Relaxed structures: P42/mnm RuO2(110) on Fm-3m CaO(100)

5 cells of RuO2(110) on 8 of CaO(100), with [1-11] along [011]; the film is strained by −2.5% and −4.1% in the plane and +1.4% along its normal. The learned potential PET-MAD placed the film on the substrate, for up to three pairs of terminations. DFT then relaxed up to 6 Å on each side of the interface, with the rest of the substrate held and the rest of the film rigid, and the same atoms of each slab alone.

The interface (64 Ca, 144 O and 40 Ru atoms), relaxed in r2SCAN+rVV10:
248
Lattice="6.7783 0 0 0 13.5567 0 0 0 44.8" pbc="T T F"
Ca 1.696 1.692 6.863
Ca 5.085 1.692 6.863
O -0.001 3.386 6.894
O 3.389 3.386 6.894
Ca 1.696 5.081 6.863
Ca 5.085 5.081 6.863
O -0.001 6.775 6.894
O 3.389 6.775 6.894
Ca 1.696 8.47 6.863
Ca 5.085 8.47 6.863
O -0.001 10.165 6.894
O 3.389 10.165 6.894
Ca 1.696 11.859 6.863
Ca 5.085 11.859 6.863
O -0.001 13.554 6.894
O 3.389 13.554 6.894
Ca 0.001 -0.001 9.229
Ca 3.39 -0.001 9.229
O 1.694 1.694 9.239
O 5.083 1.694 9.239
Ca 0.001 3.388 9.229
Ca 3.39 3.388 9.229
O 1.694 5.084 9.239
O 5.083 5.084 9.239
Ca 0.001 6.777 9.229
Ca 3.39 6.777 9.229
O 1.694 8.473 9.239
O 5.083 8.473 9.239
Ca 0.001 10.166 9.229
Ca 3.39 10.166 9.229
O 1.694 11.862 9.239
O 5.083 11.862 9.239
O 0 0 11.621
O 3.389 0 11.621
Ca 1.695 1.695 11.621
Ca 5.084 1.695 11.621
O 0 3.389 11.621
O 3.389 3.389 11.621
Ca 1.695 5.084 11.621
Ca 5.084 5.084 11.621
O 0 6.778 11.621
O 3.389 6.778 11.621
Ca 1.695 8.473 11.621
Ca 5.084 8.473 11.621
O 0 10.167 11.621
O 3.389 10.167 11.621
Ca 1.695 11.862 11.621
Ca 5.084 11.862 11.621
Ca 0 0 14.018
Ca 3.389 0 14.018
O 1.695 1.695 14.018
O 5.084 1.695 14.018
Ca 0 3.389 14.018
Ca 3.389 3.389 14.018
O 1.695 5.084 14.018
O 5.084 5.084 14.018
Ca 0 6.778 14.018
Ca 3.389 6.778 14.018
O 1.695 8.473 14.018
O 5.084 8.473 14.018
Ca 0 10.167 14.018
Ca 3.389 10.167 14.018
O 1.695 11.862 14.018
O 5.084 11.862 14.018
O 0 0 16.414
O 3.389 0 16.414
Ca 1.695 1.695 16.414
Ca 5.084 1.695 16.414
O 0 3.389 16.414
O 3.389 3.389 16.414
Ca 1.695 5.084 16.414
Ca 5.084 5.084 16.414
O 0 6.778 16.414
O 3.389 6.778 16.414
Ca 1.695 8.473 16.414
Ca 5.084 8.473 16.414
O 0 10.167 16.414
O 3.389 10.167 16.414
Ca 1.695 11.862 16.414
Ca 5.084 11.862 16.414
Ca 0 0 18.811
Ca 3.389 0 18.811
O 1.695 1.695 18.811
O 5.084 1.695 18.811
Ca 0 3.389 18.811
Ca 3.389 3.389 18.811
O 1.695 5.084 18.811
O 5.084 5.084 18.811
Ca 0 6.778 18.811
Ca 3.389 6.778 18.811
O 1.695 8.473 18.811
O 5.084 8.473 18.811
Ca 0 10.167 18.811
Ca 3.389 10.167 18.811
O 1.695 11.862 18.811
O 5.084 11.862 18.811
O 3.402 0.002 21.216
O 6.774 0.002 21.204
Ca 1.697 1.703 21.227
Ca 5.084 1.7 21.182
O 0.009 3.399 21.223
O 3.381 3.38 21.222
Ca 1.692 5.077 21.227
Ca 5.085 5.08 21.187
O 3.397 6.78 21.206
O 6.764 6.778 21.219
Ca 1.686 8.478 21.177
Ca 5.084 8.486 21.238
O 3.41 10.172 21.224
O 6.761 10.161 21.224
Ca 5.086 11.849 21.236
Ca 1.705 11.857 21.178
O 1.703 8.42 23.405
O 1.686 11.919 23.409
O 5.141 1.673 23.455
O 5.022 5.111 23.465
Ca 3.36 6.795 23.543
Ca 0.024 13.542 23.539
Ca 3.387 0.001 23.642
O 1.667 1.718 23.612
O 1.726 5.059 23.598
Ca 0.003 6.776 23.649
Ca 3.41 3.357 23.651
Ca 6.766 3.423 23.658
O 5.025 8.501 23.714
Ca 0.07 10.15 23.669
Ca 3.333 10.189 23.671
O 5.149 11.835 23.676
O 1.724 10.163 25.554
O 4.237 2.135 25.782
O 6.003 4.633 25.78
O 0.428 7.486 25.859
O 3.035 12.835 25.857
Ru 5.137 3.373 26.939
O 2.772 7.968 26.948
Ru 1.133 8.896 26.935
O 4.074 10.641 26.91
Ru 2.36 11.411 26.935
O 5.434 13.418 26.911
Ru 3.747 0.662 26.979
O 0.03 2.517 26.976
O 3.469 4.228 27.025
Ru 6.529 6.086 26.981
O 4.846 6.89 26.963
O 6.2 9.666 26.957
O 0.724 12.333 27.005
O 2.088 1.491 27.102
Ru 1.749 3.372 27.122
O 1.413 5.255 27.058
Ru 4.5 8.782 27.053
Ru 5.775 11.523 27.069
Ru 0.383 0.656 27.174
Ru 3.118 6.091 27.173
O 0.418 7.478 28.24
O 3.097 12.82 28.239
O 4.47 2.012 28.269
O 5.816 4.728 28.269
O 1.757 10.148 28.329
O 0.356 0.659 29.035
O 1.729 3.384 29.011
O 3.101 6.108 29.035
O 4.457 8.806 28.955
O 5.778 11.518 28.966
O 4.806 0.137 30.223
O 2.717 1.19 30.197
Ru 4.449 2.021 30.204
O 6.173 2.86 30.235
O 4.074 3.902 30.217
Ru 5.8 4.741 30.204
O 0.751 5.573 30.215
O 5.442 6.625 30.204
Ru 0.392 7.455 30.194
O 2.116 8.279 30.247
O 0.005 9.33 30.224
Ru 1.736 10.159 30.247
Ru 5.123 10.158 30.238
O 3.465 10.989 30.242
O 1.354 12.04 30.228
Ru 3.08 12.863 30.193
Ru 1.056 2.024 30.266
Ru 2.411 4.738 30.266
Ru 3.781 7.457 30.26
Ru 6.466 12.863 30.263
O 0.38 0.668 31.502
O 1.736 3.38 31.502
O 3.092 6.091 31.502
O 4.447 8.802 31.502
O 5.803 11.514 31.502
O 4.442 2.029 32.176
O 5.797 4.74 32.176
O 0.375 7.451 32.176
O 1.73 10.163 32.176
O 3.086 12.874 32.176
Ru 3.763 0.672 33.418
O 2.099 1.507 33.446
O 0.006 2.551 33.445
Ru 5.119 3.383 33.418
O 3.454 4.218 33.446
O 1.362 5.262 33.445
Ru 6.474 6.095 33.418
O 4.81 6.929 33.446
O 2.718 7.974 33.445
Ru 1.052 8.806 33.418
O 6.165 9.641 33.446
O 4.074 10.685 33.445
Ru 2.407 11.517 33.418
O 0.743 12.352 33.446
O 5.429 13.396 33.445
Ru 0.375 0.672 33.473
Ru 1.73 3.384 33.473
Ru 3.086 6.095 33.473
Ru 4.442 8.806 33.473
Ru 5.798 11.518 33.473
O 4.441 2.027 34.656
O 5.797 4.738 34.656
O 0.374 7.45 34.656
O 1.73 10.161 34.656
O 3.086 12.872 34.656
O 0.379 0.671 35.423
O 1.734 3.383 35.423
O 3.09 6.094 35.423
O 4.446 8.806 35.423
O 5.801 11.517 35.423
Ru 4.443 2.027 36.535
Ru 5.798 4.738 36.535
Ru 0.376 7.45 36.535
Ru 1.732 10.161 36.535
Ru 3.087 12.872 36.535
O 4.806 0.152 36.682
O 2.723 1.192 36.693
Ru 1.053 2.028 36.738
O 6.162 2.864 36.682
O 4.079 3.903 36.693
Ru 2.408 4.74 36.738
O 0.74 5.575 36.682
O 5.434 6.615 36.693
Ru 3.764 7.451 36.738
O 2.095 8.286 36.682
O 0.012 9.326 36.693
Ru 5.12 10.162 36.738
O 3.451 10.998 36.682
O 1.367 12.037 36.693
Ru 6.475 12.874 36.738
O 0.367 0.675 37.881
O 1.722 3.386 37.881
O 3.078 6.098 37.881
O 4.434 8.809 37.881
O 5.789 11.521 37.881

The strained slab of P42/mnm RuO2(110) alone (80 O and 40 Ru atoms), relaxed in r2SCAN+rVV10:
120
Lattice="6.7783 0 0 0 13.5567 0 0 0 25.6" pbc="T T F"
O 1.699 10.182 6.511
O 5.764 4.782 6.727
O 4.422 2.028 6.812
O 0.45 7.484 6.797
O 3.027 12.837 6.769
O 0.11 2.51 7.807
Ru 5.208 3.375 7.838
Ru 1.197 8.879 7.827
O 4.138 10.625 7.824
Ru 2.413 11.388 7.836
Ru 3.808 0.594 7.893
O 1.462 5.221 7.883
Ru 6.581 6.085 7.896
O 2.843 7.95 7.852
O 5.508 13.343 7.856
O 3.522 4.194 8.048
Ru 0.446 0.63 8.11
O 2.162 1.463 8.088
Ru 1.814 3.343 8.128
Ru 3.181 6.067 8.109
O 4.904 6.9 8.094
O 6.267 9.614 8.062
Ru 5.852 11.472 8.138
O 0.787 12.303 8.09
Ru 4.549 8.775 8.151
O 4.544 1.99 9.196
O 5.887 4.672 9.209
O 0.498 7.424 9.189
O 3.171 12.81 9.195
O 1.837 10.11 9.254
O 0.35 0.682 9.977
O 1.718 3.391 9.986
O 3.074 6.106 9.978
O 4.434 8.819 9.998
O 5.769 11.529 9.992
O 2.721 1.191 11.126
Ru 4.449 2.025 11.136
O 4.077 3.906 11.139
Ru 5.806 4.737 11.148
O 5.442 6.623 11.126
Ru 0.391 7.454 11.131
Ru 3.089 12.864 11.142
O 4.811 0.145 11.197
Ru 1.056 2.025 11.234
O 6.173 2.857 11.211
Ru 2.41 4.742 11.232
O 0.752 5.574 11.196
Ru 3.772 7.446 11.238
O 2.114 8.278 11.227
O 0.008 9.329 11.155
Ru 1.739 10.158 11.181
Ru 5.122 10.163 11.246
O 3.465 10.992 11.228
O 1.36 12.041 11.155
Ru 6.474 12.876 11.234
O 0.386 0.668 12.465
O 1.741 3.379 12.465
O 3.097 6.091 12.465
O 4.453 8.802 12.465
O 5.808 11.514 12.465
O 4.447 2.028 13.139
O 5.803 4.74 13.139
O 0.38 7.451 13.139
O 1.736 10.162 13.139
O 3.091 12.874 13.139
Ru 0.38 0.672 14.436
Ru 3.768 0.672 14.381
O 2.104 1.506 14.409
O 0.012 2.551 14.408
Ru 1.736 3.384 14.436
Ru 5.124 3.383 14.381
O 3.459 4.218 14.409
O 1.367 5.262 14.408
Ru 3.091 6.095 14.436
Ru 6.48 6.094 14.381
O 4.815 6.929 14.409
O 2.723 7.973 14.408
Ru 1.057 8.806 14.381
Ru 4.447 8.806 14.436
O 6.171 9.64 14.409
O 4.079 10.685 14.408
Ru 2.413 11.517 14.381
Ru 5.803 11.517 14.436
O 0.748 12.352 14.409
O 5.434 13.396 14.408
O 4.447 2.027 15.619
O 5.802 4.738 15.619
O 0.38 7.449 15.619
O 1.735 10.161 15.619
O 3.091 12.872 15.619
O 0.384 0.671 16.386
O 1.74 3.383 16.386
O 3.095 6.094 16.386
O 4.451 8.805 16.386
O 5.807 11.517 16.386
Ru 4.448 2.027 17.498
Ru 5.804 4.738 17.498
Ru 0.381 7.45 17.498
Ru 1.737 10.161 17.498
Ru 3.092 12.872 17.498
O 4.812 0.152 17.644
O 6.167 2.863 17.644
O 0.745 5.575 17.644
O 2.1 8.286 17.644
O 3.456 10.997 17.644
O 2.728 1.192 17.655
Ru 1.058 2.028 17.701
O 4.084 3.903 17.655
Ru 2.414 4.739 17.701
O 5.44 6.614 17.655
Ru 3.769 7.451 17.701
O 0.017 9.326 17.655
Ru 5.125 10.162 17.701
O 1.373 12.037 17.655
Ru 6.481 12.873 17.701
O 0.372 0.675 18.843
O 1.728 3.386 18.843
O 3.083 6.098 18.843
O 4.439 8.809 18.843
O 5.795 11.52 18.843
